Relaxed structures from a DFT study of the aqueous cleavage of the Si-H bond of Si(GeH3)F2-H (a cluster model of SiGe) by HF2⁻; 3 further explicit waters

They can include metastable forms and fragments. Learned potentials proposed many of the starting structures.

The reactants' complex (4 F, 1 Ge, 11 H, 3 O and 1 Si atoms, charge -1, singlet), relaxed in B3LYP-D4 in a continuum of water:
20
pbc="F F F"
F -0.465 1.248 -0.575
Si 0.769 0.916 -1.577
F 0.628 2.184 -2.615
Ge 0.411 -1.023 -2.913
H 2.059 1.193 -0.927
F -2.62 -0.431 1.788
F -1.28 -2.002 0.814
O 1.385 0.873 2.367
O -1.282 1.694 2.705
O 1.011 -0.9 0.203
H 0.177 -0.635 -4.387
H -0.816 -1.794 -2.396
H 1.65 -1.934 -2.829
H 1.318 0.232 1.627
H 0.462 1.188 2.492
H -1.963 -1.206 1.307
H -1.48 2.431 2.108
H -1.803 0.933 2.35
H 1.674 -1.589 0.044
H 0.164 -1.377 0.414

The products' complex (4 F, 1 Ge, 11 H, 3 O and 1 Si atoms, charge -1, singlet), relaxed in B3LYP-D4 in a continuum of water:
20
pbc="F F F"
F 1.431 -1.277 -1.088
Si 0.245 -0.497 -1.937
F -0.494 -1.999 -2.26
Ge -1.801 0.31 -0.996
H -0.964 -3.176 0.837
F 0.634 -0.328 -3.523
F 1.054 0.999 -1.603
O 2.054 -1.142 1.725
O 0.071 0.69 2.424
O 0.936 2.583 0.63
H -1.833 1.836 -0.768
H -2.999 -0.055 -1.902
H -2.066 -0.364 0.371
H 0.32 1.412 1.795
H -0.344 -2.913 1.192
H 0.975 2.059 -0.197
H 1.348 -0.516 2.01
H -0.759 0.334 2.068
H 0.278 3.273 0.455
H 1.914 -1.228 0.767

An intermediate (4 F, 1 Ge, 11 H, 3 O and 1 Si atoms, charge -1, singlet), relaxed in B3LYP-D4 in a continuum of water:
20
pbc="F F F"
F 1.474 -0.067 1.421
Si 0.488 -1.388 1.67
F 1.859 -2.43 1.521
Ge -0.508 -2.442 -0.241
H 0.306 -1.768 3.09
F -0.882 -0.275 1.823
F -0.441 3.424 0.308
O -1.672 1.404 -0.117
O 1.761 1.891 -0.594
O -0.138 0.743 -2.257
H -1.9 -1.9 -0.637
H 0.401 -2.298 -1.489
H -0.667 -3.966 -0.014
H 1.751 1.215 0.11
H -1.223 1.059 -0.934
H -1.43 0.768 0.596
H 1.136 2.57 -0.271
H -1.001 2.566 0.146
H 0.041 -0.204 -2.364
H 0.645 1.099 -1.768

An intermediate (4 F, 1 Ge, 11 H, 3 O and 1 Si atoms, charge -1, singlet), relaxed in B3LYP-D4 in a continuum of water:
20
pbc="F F F"
F 1.628 -2.711 -0.867
Si 1.694 -0.991 -1.095
F 3.364 -0.931 -0.643
Ge 1.032 -0.718 1.271
H 2.019 -1.147 -2.55
F -0.08 -1.008 -1.544
F 1.681 0.782 -1.299
O -1.792 0.695 -0.869
O -2.689 -0.029 1.437
O -0.106 2.579 -0.576
H 0.776 0.728 1.816
H -0.289 -1.457 1.699
H 2.049 -1.288 2.318
H 0.654 1.983 -0.795
H -2.184 0.412 0.032
H -1.133 -0.029 -1.15
H -1.971 -0.597 1.776
H -3.468 -0.608 1.388
H 0.013 2.81 0.359
H -1.199 1.527 -0.708
